Relaxed structures from a DFT study of Nb on Hf's site next to a vacancy of O in HfO2 (P21/c)

They can include metastable forms and reference structures, such as a clean host or a free molecule. Learned potentials proposed many of the starting structures, and made any amorphous part.

A periodic cell (Hf47NbO95, net moment 1 μB), relaxed in HSE06:
143
Lattice="-4.2489 10.3633 -5.2169 4.2489 10.3633 5.2169 11.0918 -5.1816 -5.2374" pbc="T T T"
Nb 7.678 5.46 -8.905
O 6.653 3.86 -7.724
O 6.607 8.967 -7.74
O 8.418 6.027 -7.069
O 3.397 6.08 -7.058
O 8.481 0.874 -7.042
O 8.471 11.218 -7.04
Hf 5.082 4.94 -6.761
Hf 5.072 10.145 -6.758
Hf 7.303 2.377 -6.32
Hf 2.185 7.554 -6.311
Hf 7.319 7.558 -6.348
O 9.038 8.628 -6.051
O 9.036 -1.726 -6.037
O 3.906 3.455 -6.03
O 9.01 3.472 -6.018
O -1.213 8.654 -6.016
O 3.891 8.661 -6.023
O 10.851 1.259 -5.351
O 10.843 6.436 -5.356
O 5.748 6.45 -5.428
O 10.849 11.628 -5.354
O 10.837 -3.925 -5.293
O 5.736 1.256 -5.346
O 0.624 6.437 -5.337
O 0.627 11.621 -5.338
O 5.733 11.623 -5.343
O 6.211 3.924 -5.113
O 1.099 9.108 -5.107
O 6.218 9.114 -5.124
O 8.047 1.716 -4.432
O 2.946 6.888 -4.438
O 8.056 6.887 -4.443
O -2.177 12.06 -4.432
O 2.935 12.081 -4.424
O 8.054 12.081 -4.433
Hf 9.785 -2.378 -4.158
Hf 4.653 7.995 -4.157
Hf 9.766 7.982 -4.151
Hf 4.648 2.802 -4.137
Hf 9.764 2.802 -4.146
Hf -0.489 8.013 -4.125
Hf -0.47 13.161 -4.138
Hf 4.65 13.172 -4.139
Hf 9.776 13.188 -4.15
Hf 6.873 0.213 -3.708
Hf 11.992 0.219 -3.719
Hf 1.753 5.402 -3.703
Hf 6.883 5.396 -3.721
Hf 11.983 5.392 -3.714
Hf 1.757 10.58 -3.7
Hf 6.875 10.582 -3.711
Hf 11.982 10.581 -3.714
Hf 6.873 15.766 -3.707
O 8.584 -0.872 -3.428
O 3.469 4.306 -3.42
O 8.585 4.301 -3.415
O -1.66 9.486 -3.379
O 3.472 9.483 -3.415
O 8.59 9.488 -3.43
O 3.471 14.673 -3.413
O 8.574 14.659 -3.419
O 5.314 6.511 -2.765
O 5.303 1.333 -2.731
O 10.422 1.318 -2.74
O 0.189 6.524 -2.724
O 10.421 6.513 -2.738
O 0.184 11.698 -2.724
O 5.304 11.698 -2.728
O 10.42 11.706 -2.74
O 5.308 16.878 -2.73
O 5.779 -1.334 -2.504
O 0.671 3.849 -2.498
O 5.783 3.847 -2.506
O 10.895 3.839 -2.511
O 0.672 9.036 -2.493
O 5.783 9.028 -2.509
O 10.9 9.029 -2.51
O 0.671 14.21 -2.5
O 5.784 14.214 -2.5
O 2.505 0.88 -1.822
O 7.614 0.878 -1.821
O 2.504 6.06 -1.819
O 7.617 6.055 -1.828
O 12.728 6.05 -1.823
O 2.502 11.238 -1.815
O 7.613 11.233 -1.82
O 2.499 16.426 -1.816
Hf 4.217 -0.214 -1.528
Hf -0.892 4.971 -1.527
Hf 4.218 4.965 -1.539
Hf 9.333 4.965 -1.535
Hf -0.911 10.136 -1.539
Hf 4.218 10.145 -1.531
Hf 9.332 10.148 -1.54
Hf -0.889 15.33 -1.525
Hf 4.212 15.33 -1.526
Hf 1.33 2.373 -1.079
Hf 6.438 2.378 -1.094
Hf 11.552 2.369 -1.096
Hf 1.323 7.56 -1.091
Hf 6.443 7.556 -1.104
Hf 11.559 7.557 -1.098
Hf 1.321 12.735 -1.088
Hf 6.432 12.735 -1.094
Hf 1.324 17.928 -1.084
O 3.039 3.463 -0.809
O 8.152 3.469 -0.806
O 13.266 3.46 -0.821
O 3.038 8.649 -0.801
O 8.156 8.646 -0.813
O 3.037 13.828 -0.8
O 4.875 6.441 -0.134
O 9.993 6.44 -0.125
O 4.866 11.618 -0.111
O 0.247 3.93 0.113
O 5.346 3.925 0.106
O 10.465 3.925 0.101
O 0.236 9.103 0.113
O 5.353 9.106 0.106
O 10.467 9.104 0.1
O 0.239 14.292 0.114
O 5.349 14.285 0.109
O 0.232 19.503 0.116
O 2.07 6.893 0.798
O 7.185 6.896 0.785
O 12.316 6.892 0.787
O 2.064 12.079 0.801
O 7.18 12.078 0.79
O 2.065 17.261 0.796
Hf 3.788 7.991 1.08
Hf 8.897 7.989 1.075
Hf 3.782 13.17 1.087
Hf 6.005 5.397 1.514
Hf 6.004 10.579 1.522
O 2.604 4.301 1.807
O 2.608 9.485 1.813
O 7.717 9.487 1.801
O 2.608 14.674 1.808
O 4.437 6.515 2.486
O 4.431 11.698 2.516
O 4.917 9.03 2.719
Hf 3.351 10.145 3.705

A periodic cell (Hf47NbO95, charge -1, net moment 2 μB), relaxed in HSE06:
143
Lattice="-4.2489 10.3633 -5.2169 4.2489 10.3633 5.2169 11.0918 -5.1816 -5.2374" pbc="T T T"
Nb 7.607 5.466 -8.852
O 6.626 3.804 -7.722
O 6.62 8.991 -7.732
O 8.484 0.871 -7.044
O 3.389 6.073 -7.049
O 8.488 6.089 -7.032
O 8.475 11.233 -7.045
Hf 5.099 4.958 -6.774
Hf 5.073 10.144 -6.758
Hf 7.301 2.366 -6.323
Hf 2.185 7.551 -6.308
Hf 7.317 7.559 -6.35
O 9.029 -1.723 -6.035
O 3.913 3.454 -6.03
O 9.005 3.47 -6.018
O -1.204 8.642 -6.026
O 3.891 8.658 -6.022
O 9.033 8.655 -6.033
O 10.85 1.261 -5.352
O 10.854 6.439 -5.351
O 5.747 6.453 -5.409
O 10.848 11.612 -5.353
O 10.803 -3.898 -5.34
O 5.738 1.255 -5.346
O 0.63 6.428 -5.337
O 0.631 11.619 -5.341
O 5.731 11.626 -5.345
O 6.218 3.93 -5.114
O 1.1 9.107 -5.107
O 6.212 9.12 -5.12
O 8.049 1.712 -4.429
O 2.943 6.893 -4.431
O 8.052 6.897 -4.427
O -2.168 12.112 -4.433
O 2.937 12.081 -4.425
O 8.056 12.071 -4.439
Hf 4.655 7.995 -4.156
Hf 9.768 7.981 -4.151
Hf 9.782 13.194 -4.154
Hf 9.805 -2.405 -4.139
Hf 4.652 2.809 -4.143
Hf 9.763 2.805 -4.15
Hf -0.495 8.017 -4.122
Hf -0.488 13.156 -4.141
Hf 4.649 13.171 -4.141
Hf 6.88 0.208 -3.705
Hf 11.99 0.22 -3.719
Hf 1.751 5.401 -3.698
Hf 6.882 5.4 -3.722
Hf 11.986 5.393 -3.715
Hf 1.757 10.579 -3.7
Hf 6.879 10.583 -3.713
Hf 11.985 10.576 -3.716
Hf 6.874 15.763 -3.703
O 8.586 -0.88 -3.421
O 3.475 4.313 -3.424
O 8.584 4.303 -3.417
O -1.659 9.468 -3.378
O 3.478 9.488 -3.417
O 8.588 9.483 -3.422
O 8.547 14.64 -3.41
O 3.47 14.672 -3.417
O 5.315 6.515 -2.759
O 5.307 1.334 -2.734
O 10.418 1.323 -2.741
O 0.189 6.524 -2.723
O 10.419 6.508 -2.738
O 0.201 11.699 -2.726
O 5.31 11.697 -2.733
O 10.418 11.678 -2.745
O 5.304 16.878 -2.729
O 5.783 -1.338 -2.503
O 0.674 3.846 -2.492
O 5.785 3.848 -2.509
O 10.892 3.84 -2.513
O 0.688 9.037 -2.497
O 5.786 9.026 -2.508
O 10.901 9.018 -2.509
O 0.673 14.214 -2.492
O 5.777 14.212 -2.498
O 2.514 0.874 -1.827
O 7.613 0.876 -1.818
O 7.614 6.05 -1.821
O 12.727 6.05 -1.827
O 2.506 6.065 -1.818
O 2.513 11.242 -1.817
O 7.615 11.23 -1.818
O 2.497 16.417 -1.815
Hf -0.923 10.143 -1.553
Hf 4.219 -0.217 -1.528
Hf -0.89 4.958 -1.519
Hf 4.221 4.966 -1.537
Hf 9.334 4.965 -1.535
Hf 4.223 10.147 -1.534
Hf 9.337 10.145 -1.541
Hf -0.89 15.331 -1.523
Hf 4.208 15.33 -1.524
Hf 1.338 2.352 -1.056
Hf 6.434 2.38 -1.094
Hf 11.551 2.371 -1.096
Hf 1.321 7.564 -1.093
Hf 6.443 7.555 -1.102
Hf 11.569 7.553 -1.094
Hf 1.323 12.734 -1.088
Hf 6.444 12.74 -1.094
Hf 1.314 17.937 -1.081
O 3.048 3.473 -0.82
O 8.153 3.466 -0.81
O 13.24 3.481 -0.814
O 8.157 8.641 -0.814
O 3.041 8.652 -0.804
O 3.042 13.825 -0.797
O 4.873 6.443 -0.131
O 9.988 6.44 -0.126
O 4.875 11.618 -0.118
O 0.246 3.936 0.119
O 5.355 3.93 0.102
O 10.458 3.927 0.102
O 0.236 9.103 0.112
O 5.357 9.106 0.099
O 10.465 9.105 0.101
O 0.248 14.283 0.118
O 5.354 14.282 0.113
O 0.218 19.446 0.072
O 2.069 6.9 0.795
O 7.183 6.896 0.788
O 12.306 6.892 0.793
O 2.077 12.072 0.799
O 7.186 12.082 0.791
O 2.068 17.25 0.792
Hf 3.788 7.994 1.079
Hf 8.9 7.986 1.074
Hf 3.791 13.166 1.092
Hf 6.002 5.395 1.518
Hf 6.008 10.579 1.517
O 2.615 4.326 1.805
O 2.608 9.482 1.815
O 7.725 9.488 1.796
O 2.611 14.665 1.811
O 4.438 6.524 2.487
O 4.442 11.689 2.502
O 4.927 9.033 2.702
Hf 3.363 10.144 3.712

A periodic cell (Hf47NbO95, charge -2, net moment 1 μB), relaxed in HSE06:
143
Lattice="-4.2489 10.3633 -5.2169 4.2489 10.3633 5.2169 11.0918 -5.1816 -5.2374" pbc="T T T"
Nb 7.807 5.578 -8.597
O 5.956 6.521 -7.926
O 6.634 3.797 -7.75
O 6.647 9.038 -7.742
O 8.491 0.887 -7.055
O 3.334 6.028 -7.009
O 8.483 11.238 -7.043
Hf 5.146 4.981 -6.755
Hf 5.097 10.128 -6.747
Hf 7.393 7.411 -6.478
Hf 7.301 2.374 -6.329
Hf 2.188 7.544 -6.302
O 9.05 8.608 -6.075
O 9.003 -1.686 -6.028
O 3.914 3.462 -6.02
O 9.016 3.481 -6.006
O -1.221 8.672 -5.994
O 3.882 8.653 -6.026
O 10.824 -3.862 -5.353
O 5.741 1.253 -5.353
O 10.869 6.443 -5.361
O 5.726 11.652 -5.352
O 10.847 1.26 -5.35
O 0.607 6.446 -5.325
O 5.727 6.45 -5.31
O 0.644 11.617 -5.347
O 10.85 11.591 -5.35
O 6.228 3.904 -5.107
O 1.086 9.11 -5.089
O 6.174 9.157 -5.107
O 8.133 6.787 -4.556
O -2.097 12.018 -4.527
O 8.056 1.704 -4.44
O 2.929 6.908 -4.416
O 2.944 12.082 -4.427
O 8.06 12.066 -4.447
Hf 4.678 7.989 -4.163
Hf 9.756 7.974 -4.176
Hf 9.791 13.209 -4.162
Hf 9.799 -2.388 -4.148
Hf 4.65 2.813 -4.147
Hf 9.763 2.809 -4.139
Hf -0.496 8.023 -4.108
Hf -0.501 13.15 -4.129
Hf 4.653 13.18 -4.139
Hf 6.885 0.213 -3.7
Hf 11.979 0.211 -3.712
Hf 1.753 5.411 -3.696
Hf 6.879 5.405 -3.742
Hf 12 5.397 -3.701
Hf 1.77 10.582 -3.699
Hf 6.87 10.584 -3.729
Hf 11.978 10.578 -3.716
Hf 6.891 15.765 -3.69
O 8.581 -0.879 -3.412
O 3.469 4.313 -3.416
O 8.57 4.278 -3.399
O 3.473 9.484 -3.407
O 8.568 9.451 -3.432
O 8.562 14.649 -3.408
O 3.458 14.668 -3.404
O -1.687 9.491 -3.315
O 5.311 1.334 -2.738
O 10.421 1.337 -2.737
O 0.187 6.532 -2.72
O 5.315 6.516 -2.729
O 10.424 6.514 -2.749
O 0.23 11.697 -2.726
O 5.311 11.695 -2.74
O 10.414 11.677 -2.747
O 5.292 16.879 -2.732
O 5.777 -1.336 -2.495
O 0.667 3.851 -2.506
O 5.782 3.853 -2.502
O 10.89 3.855 -2.501
O 0.654 9.047 -2.479
O 5.79 9.024 -2.505
O 10.894 9.028 -2.511
O 0.672 14.219 -2.48
O 5.768 14.208 -2.502
O 2.528 0.889 -1.868
O 7.644 6.1 -1.872
O 7.624 0.887 -1.818
O 2.499 6.067 -1.809
O 12.735 6.068 -1.821
O 2.527 11.25 -1.814
O 7.62 11.235 -1.83
O 2.499 16.43 -1.813
Hf 4.216 -0.213 -1.528
Hf -0.891 4.962 -1.522
Hf 4.215 4.963 -1.526
Hf 9.332 4.972 -1.538
Hf 4.229 10.147 -1.538
Hf 9.333 10.146 -1.546
Hf -0.926 10.173 -1.522
Hf -0.899 15.321 -1.522
Hf 4.209 15.342 -1.527
Hf 1.329 2.343 -1.074
Hf 6.437 2.379 -1.095
Hf 11.553 2.378 -1.094
Hf 1.315 7.569 -1.079
Hf 6.438 7.553 -1.102
Hf 11.559 7.559 -1.097
Hf 1.333 12.738 -1.091
Hf 6.46 12.748 -1.101
Hf 1.298 17.956 -1.071
O 3.042 3.475 -0.814
O 8.135 3.499 -0.793
O 13.213 3.51 -0.809
O 3.033 8.662 -0.797
O 8.146 8.656 -0.806
O 3.043 13.836 -0.794
O 4.87 6.441 -0.12
O 9.977 6.447 -0.135
O 4.882 11.625 -0.125
O 0.19 19.415 0.026
O 0.258 3.941 0.101
O 5.344 3.924 0.116
O 10.455 3.937 0.108
O 0.244 9.103 0.142
O 5.352 9.105 0.093
O 10.456 9.11 0.104
O 0.244 14.274 0.125
O 5.357 14.295 0.109
O 2.065 6.909 0.802
O 7.19 6.879 0.774
O 12.278 6.912 0.785
O 2.085 12.073 0.797
O 7.194 12.074 0.776
O 2.063 17.267 0.805
Hf 3.782 7.998 1.084
Hf 8.901 7.984 1.072
Hf 3.797 13.174 1.085
Hf 5.995 5.397 1.528
Hf 6.01 10.579 1.505
O 2.618 4.331 1.789
O 2.613 9.486 1.831
O 7.718 9.471 1.802
O 2.607 14.667 1.808
O 4.433 6.531 2.494
O 4.448 11.692 2.488
O 4.937 9.042 2.69
Hf 3.382 10.154 3.736

A periodic cell (Hf47NbO95, charge -3, net moment 2 μB), relaxed in HSE06:
143
Lattice="-4.2489 10.3633 -5.2169 4.2489 10.3633 5.2169 11.0918 -5.1816 -5.2374" pbc="T T T"
Nb 7.533 5.533 -8.754
O 6.649 3.77 -7.742
O 6.754 9.165 -7.74
O 8.51 11.284 -7.069
O 8.478 0.865 -7.045
O 3.345 6.052 -7.025
O 8.521 6.09 -7.019
Hf 5.14 5.029 -6.82
Hf 5.085 10.074 -6.78
Hf 7.232 7.548 -6.449
Hf 7.292 2.367 -6.33
Hf 2.173 7.544 -6.293
O 9.02 8.664 -6.054
O 9.025 -1.716 -6.023
O 3.932 3.427 -6.043
O 9.007 3.46 -6.024
O -1.208 8.634 -6.031
O 3.815 8.689 -5.964
O 10.818 -3.908 -5.354
O 5.742 1.247 -5.352
O 10.848 1.256 -5.355
O 10.865 6.436 -5.354
O 0.644 11.617 -5.352
O 5.734 11.617 -5.351
O 10.844 11.603 -5.351
O 0.616 6.418 -5.332
O 5.704 6.447 -5.345
O 6.235 3.935 -5.126
O 1.078 9.11 -5.099
O 6.188 9.106 -5.122
O 8.045 6.88 -4.454
O 8.057 12.053 -4.451
O 8.051 1.713 -4.43
O 2.916 6.9 -4.404
O -2.139 12.108 -4.439
O 2.94 12.08 -4.431
Hf 4.66 2.817 -4.166
Hf 4.647 7.986 -4.153
Hf 9.733 7.969 -4.184
Hf 9.776 13.201 -4.15
Hf 9.762 2.812 -4.148
Hf -0.503 8.021 -4.112
Hf -0.49 13.155 -4.149
Hf 4.652 13.165 -4.15
Hf 9.877 -2.495 -4.016
Hf 6.907 0.199 -3.696
Hf 11.98 0.22 -3.733
Hf 1.741 5.396 -3.69
Hf 6.877 5.413 -3.739
Hf 11.982 5.4 -3.712
Hf 1.759 10.577 -3.7
Hf 6.87 10.574 -3.73
Hf 11.976 10.566 -3.713
Hf 6.871 15.762 -3.698
O 8.598 -0.89 -3.411
O 3.478 4.317 -3.431
O 8.584 4.306 -3.419
O -1.637 9.473 -3.382
O 3.476 9.495 -3.4
O 8.576 9.469 -3.425
O 8.514 14.613 -3.404
O 3.465 14.667 -3.419
O 5.309 1.329 -2.743
O 10.42 1.366 -2.745
O 0.189 6.527 -2.718
O 5.307 6.513 -2.735
O 10.415 6.51 -2.746
O 0.216 11.704 -2.73
O 5.312 11.692 -2.742
O 10.404 11.662 -2.75
O 5.28 16.874 -2.733
O 5.774 -1.345 -2.5
O 0.671 3.843 -2.495
O 5.787 3.843 -2.517
O 10.898 3.862 -2.51
O 0.712 9.036 -2.493
O 5.785 9.021 -2.507
O 10.896 9.016 -2.508
O 0.68 14.217 -2.489
O 5.763 14.201 -2.498
O 2.513 0.868 -1.828
O 7.621 0.877 -1.824
O 2.504 6.052 -1.807
O 7.615 6.059 -1.826
O 12.731 6.057 -1.831
O 7.609 11.213 -1.826
O 2.521 11.252 -1.816
O 2.494 16.414 -1.811
Hf -0.93 10.139 -1.567
Hf 4.216 -0.218 -1.529
Hf -0.901 4.932 -1.496
Hf 4.228 4.961 -1.539
Hf 9.337 4.976 -1.54
Hf 9.339 10.137 -1.546
Hf 4.228 10.153 -1.534
Hf -0.909 15.324 -1.529
Hf 4.208 15.328 -1.526
Hf 6.442 2.37 -1.11
Hf 11.544 2.365 -1.107
Hf 1.323 7.562 -1.092
Hf 6.438 7.552 -1.099
Hf 11.598 7.562 -1.073
Hf 1.319 12.737 -1.088
Hf 6.471 12.747 -1.098
Hf 1.304 17.94 -1.071
Hf 1.334 2.352 -1.035
O 3.066 3.458 -0.839
O 8.153 3.47 -0.816
O 13.221 3.499 -0.804
O 8.152 8.639 -0.811
O 3.049 8.657 -0.809
O 3.041 13.827 -0.795
O 4.871 6.442 -0.125
O 9.983 6.443 -0.125
O 4.881 11.621 -0.118
O 0.277 3.922 0.11
O 5.366 3.934 0.094
O 10.449 3.928 0.101
O 0.239 9.101 0.116
O 5.36 9.109 0.103
O 10.463 9.101 0.107
O 0.247 14.276 0.118
O 5.356 14.279 0.114
O 0.201 19.444 0.076
O 2.076 6.929 0.785
O 7.182 6.893 0.789
O 12.31 6.868 0.804
O 2.084 12.071 0.797
O 7.19 12.081 0.794
O 2.061 17.246 0.795
Hf 3.783 8 1.082
Hf 8.902 7.984 1.076
Hf 3.795 13.165 1.093
Hf 5.995 5.394 1.522
Hf 6.007 10.585 1.52
O 2.65 4.359 1.775
O 2.611 9.49 1.816
O 7.721 9.485 1.794
O 2.611 14.66 1.812
O 4.45 6.54 2.488
O 4.444 11.692 2.499
O 4.928 9.042 2.709
Hf 3.366 10.145 3.728
